Relaxed surfaces of Sr3SiO5 (P4/ncc)

Miller indices refer to the conventional cell with roughly a = 6.9 Å, c = 10.7 Å. A slab's termination, or an adsorbate's site, needn't be the most stable one. Unless it was free, the lattice is the bulk crystal's, which may come from another functional.

A (211) slab (80 O, 16 Si and 48 Sr atoms), relaxed in PBEsol with the first 60 atoms held:
144
Lattice="12.7859 0 0 -5.2788 13.55 0 0 0 27.7654" pbc="T T F"
O 2.157 0.676 11.612
Sr 1.791 9.633 11.622
Sr 4.602 2.763 11.678
Si 10.909 2.811 11.65
Si 8.27 9.586 11.65
Sr 9.816 6.713 11.829
O -0.23 8.024 11.812
Sr 7.176 13.488 11.829
O 10.427 4.327 12.056
Sr 2.97 6.11 12.188
Sr 0.331 12.885 12.188
O 3.843 8.496 12.298
O 7.066 1.398 12.491
Sr 7.939 3.784 12.6
Sr 5.299 10.559 12.6
O 0.482 5.567 12.732
O 11.14 1.871 12.977
Sr 1.094 3.181 12.959
Sr -1.546 9.956 12.959
Si 2.639 0.309 13.138
Si 0 7.084 13.138
Sr 6.307 7.131 13.11
Sr 9.118 0.261 13.167
O 8.752 9.219 13.177
O -2.409 12.244 13.331
O 4.088 0.993 13.499
O 5.713 4.018 13.654
O 0.68 10.77 13.667
O 8.359 5.994 13.786
O -1.449 7.074 13.912
O 3.326 11.366 13.853
O 6.304 12.446 13.979
O 1.442 0.872 14.112
O 1.197 7.67 14.098
O 3.067 3.897 14.266
O 4.286 6.196 14.434
Si 4.516 4.582 14.627
Sr 10.823 4.629 14.599
O 5.911 9.221 14.589
Si 1.877 11.357 14.627
Sr 8.356 11.309 14.655
Sr 6.062 1.709 14.806
O 8.802 3.02 14.788
Sr 3.423 8.484 14.806
O 1.395 12.873 15.033
Sr 12.003 1.106 15.165
Sr 9.363 7.881 15.165
O 0.089 3.492 15.275
O -1.966 9.944 15.467
Sr 1.546 5.555 15.577
Sr -1.094 12.33 15.577
O 9.515 0.563 15.709
Sr 7.487 4.952 15.936
Sr 4.847 11.727 15.936
O 2.107 10.417 15.954
Sr 2.553 2.127 16.087
Si 9.032 2.08 16.115
Sr 0.086 8.807 16.144
Si 6.393 8.855 16.115
O 4.998 4.215 16.154
O 3.15 7.216 8.026
O 5.927 0.478 8.107
O 0.403 6.839 8.382
O 6.524 9.13 8.376
O 6.936 5.534 8.61
O -2.009 13.464 8.592
O 3.957 2.473 8.688
O 3.875 12.949 8.749
Si 4.535 0.929 8.821
Sr 3.605 4.896 8.833
Si 1.777 7.624 8.79
Sr 0.855 11.665 8.802
Sr 10.88 0.974 9.033
Sr 8.058 7.714 9.045
O 1.384 9.242 8.976
Sr 6.503 11.201 9.11
Sr 9.19 4.535 9.34
O -5.232 13.468 9.373
Sr 1.722 1.768 9.524
Sr -1.007 8.547 9.543
O -2.32 6.374 9.577
Sr 4.67 8.285 9.703
Sr 7.346 1.279 10.008
Si 6.508 5.18 10.137
O 4.313 10.627 10.169
Si 3.809 12.17 10.181
Sr 0.142 5.382 10.276
O 2.075 7.083 10.342
Sr -2.72 12.052 10.301
O 4.966 0.762 10.444
O 6.628 3.568 10.416
O 9.656 2.349 10.627
O 5.057 5.765 10.631
O -3.252 9.228 10.636
O -0.513 2.741 10.723
O -0.59 10.978 10.659
O 2.337 3.972 10.796
O 2.274 12.269 10.767
O 7.756 5.811 11.016
O 4.916 12.945 11.14
O 6.941 8.699 11.298
O 7.866 11.167 11.448
O 6.797 7.273 16.317
O 7.721 9.742 16.467
O 9.747 5.496 16.625
O 6.906 12.63 16.749
O 4.819 0.918 16.969
O 7.669 2.149 17.043
O -0.397 6.172 16.998
O 10.286 2.541 17.139
O 2.466 7.462 17.106
O 5.128 9.212 17.129
O -3.181 12.676 17.134
O 0.528 1.322 17.35
O 2.19 4.128 17.322
O -0.198 11.358 17.424
Sr 4.596 6.389 17.464
Sr 1.735 13.058 17.489
Si -1.933 6.271 17.585
O -2.436 7.813 17.597
Si -4.632 13.26 17.628
Sr -0.19 3.611 17.758
Sr -2.793 10.155 18.062
Sr 5.433 3.123 18.241
Sr 2.884 9.893 18.223
O 4.197 12.066 18.188
Sr 10.752 0.355 18.426
O 7.109 4.973 18.392
Sr 9.061 3.917 18.733
Sr 8.159 7.239 18.656
Sr 6.604 10.727 18.72
O 0.493 9.199 18.789
Si 2.621 3.961 18.944
Sr -1.729 13.544 18.933
O -1.998 5.492 19.016
Sr 1.021 6.776 18.964
Si 0.1 10.816 18.976
O 3.199 2.417 19.077
O 3.886 4.976 19.173
O 7.727 12.907 19.155
O 8.138 9.31 19.389
O 1.473 11.602 19.383
O 1.229 4.413 19.659
O -1.273 11.224 19.739

A (001) slab (20 O, 4 Si and 12 Sr atoms), relaxed in PBEsol:
36
Lattice="6.9276 0 0 0 6.9276 0 0 0 26.1465" pbc="T T F"
Sr 4.603 1.852 8.021
Sr 2.325 5.075 8.021
O 3.464 0 8.143
O 2.293 2.954 9.317
O 4.634 3.973 9.317
O 6.229 1.186 9.476
O 0.699 5.742 9.476
Si 0 0 10.362
Sr 0 3.464 10.355
Si 3.464 3.464 10.357
Sr 3.464 0 10.61
O 1.104 0.677 11.405
O 4.052 2.308 11.368
O 2.876 4.619 11.368
O 5.824 6.25 11.405
O 0 3.464 12.759
Sr 5.629 1.316 13.041
Sr 1.299 5.611 13.041
Sr 2.165 2.148 13.106
Sr 4.763 4.78 13.106
O 3.464 0 13.387
O 4.568 2.786 14.742
O 2.36 4.141 14.742
O 0.588 1.155 14.778
O 6.34 5.772 14.778
Sr 0 3.464 15.536
Si 0 0 15.789
Sr 3.464 0 15.791
Si 3.464 3.464 15.785
O 2.765 2.278 16.671
O 4.162 4.65 16.671
O 5.757 0.51 16.829
O 1.171 6.418 16.829
O 0 3.464 18.003
Sr 1.139 1.612 18.125
Sr 5.789 5.316 18.125

A (210) slab (80 O, 16 Si and 48 Sr atoms), relaxed in PBEsol with the first 62 atoms held:
144
Lattice="10.7465 0 0 0 15.4906 0 0 0 28.845" pbc="T T F"
O 6.372 6.445 12.012
O 2.339 0 12.099
Sr 5.271 0 12.099
O 7.712 0 12.099
Sr 10.644 0 12.099
Si 0 7.745 12.099
Si 5.373 7.745 12.099
O 6.372 9.046 12.186
Sr 2.687 2.51 12.313
O 6.372 12.48 12.347
O 9.747 13.103 12.555
Sr 2.687 9.509 12.687
O 9.747 8.838 12.81
O 0.999 11.299 12.937
Sr 8.06 10.629 13.06
O 0.999 7.035 13.192
Sr 8.06 2.137 13.433
O 4.374 7.658 13.4
Sr 0.102 4.647 13.648
O 3.034 4.647 13.648
Sr 5.476 4.647 13.648
O 8.407 4.647 13.648
O 4.374 11.092 13.561
Si 0 12.392 13.648
Si 5.373 12.392 13.648
O 4.374 13.693 13.735
O 4.374 1.636 13.896
Sr 8.06 7.157 13.863
O 0.999 2.26 14.104
Sr 8.06 14.156 14.236
O 0.999 13.485 14.359
O 9.747 0.456 14.486
Sr 2.687 15.276 14.609
O 9.747 11.682 14.741
O 6.372 12.305 14.949
Sr 2.687 6.784 14.982
O 6.372 0.248 15.11
Si 0 1.549 15.197
Si 5.373 1.549 15.197
O 2.339 9.294 15.197
Sr 5.271 9.294 15.197
O 7.712 9.294 15.197
Sr 10.644 9.294 15.197
O 6.372 2.85 15.284
O 6.372 6.284 15.445
Sr 2.687 11.805 15.412
O 9.747 6.907 15.653
Sr 2.687 3.313 15.785
O 9.747 2.642 15.908
O 0.999 5.103 16.035
Sr 8.06 4.433 16.158
O 0.999 0.838 16.29
O 4.374 1.462 16.498
Sr 8.06 11.431 16.531
O 4.374 4.895 16.659
Si 0 6.196 16.746
Si 5.373 6.196 16.746
Sr 0.102 13.942 16.746
O 3.034 13.942 16.746
Sr 5.476 13.942 16.746
O 8.407 13.942 16.746
O 4.374 7.497 16.833
O 4.191 14.343 7.983
O 1.096 14.447 7.97
Sr 2.654 12.631 8.404
O 9.991 12.546 8.814
O 5.959 12.427 8.911
Sr 2.527 3.858 9.016
O 2.122 6.158 8.98
Sr 10.354 6.154 9.086
Si 0.042 13.936 9.087
Si 5.269 13.899 9.11
O 7.933 6.571 9.164
Sr 5.753 5.952 9.253
Sr 2.65 8.508 9.292
O 6.39 3.627 9.402
O 10.038 3.909 9.352
Sr 2.644 0.136 9.596
O 6.395 14.978 9.556
O 9.767 15.04 9.76
Sr 7.987 1.112 9.939
O 1.21 2.086 10.022
O 2.881 10.697 10.152
O 1.13 13.473 10.301
O 4.354 1.884 10.359
Sr 8.034 13.183 10.353
O 4.247 13.677 10.443
Si 0.068 3.126 10.548
Si 5.337 3.166 10.563
Sr 8.122 8.448 10.563
Sr 0.016 11.167 10.605
O 4.25 4.439 10.672
O 4.438 7.814 10.727
O 8.411 10.717 10.708
Sr 5.319 11.083 10.661
O 0.92 8.435 10.918
Sr 8.142 4.698 11.116
O 1.014 4.246 11.344
O 9.739 6.631 11.447
O 9.67 2.495 11.544
Sr 2.675 5.973 11.614
O 6.271 3.039 11.916
Sr 2.632 13.101 12.012
Sr 8.115 0.841 16.833
O 4.476 10.903 16.929
Sr 8.072 7.968 17.231
O 1.077 11.446 17.301
O 1.008 7.311 17.398
O 9.732 9.696 17.501
Sr 2.605 9.243 17.729
O 9.827 5.507 17.927
O 2.335 3.225 18.137
O 6.308 6.128 18.118
Sr 10.73 2.775 18.24
Sr 5.428 2.858 18.184
O 6.496 9.503 18.173
Sr 2.624 5.494 18.282
Si 5.409 10.776 18.282
Si 10.679 10.816 18.297
O 6.499 0.265 18.402
O 9.616 0.468 18.544
Sr 2.712 0.758 18.492
O 6.392 12.058 18.486
O 7.866 3.245 18.693
O 9.536 11.855 18.823
Sr 2.76 12.83 18.906
O 0.979 14.392 19.085
Sr 8.103 13.806 19.249
O 4.352 14.454 19.289
O 4.357 10.315 19.443
O 0.709 10.033 19.493
Sr 8.097 5.434 19.553
Sr 4.993 7.99 19.592
Si 5.478 0.043 19.735
O 2.814 7.371 19.681
Si 10.705 0.006 19.758
Sr 0.393 7.788 19.759
Sr 8.219 10.084 19.829
O 4.787 1.515 19.934
O 8.625 7.784 19.865
O 0.756 1.395 20.031
Sr 8.092 1.31 20.441
O 9.65 14.985 20.875
O 6.556 15.089 20.862
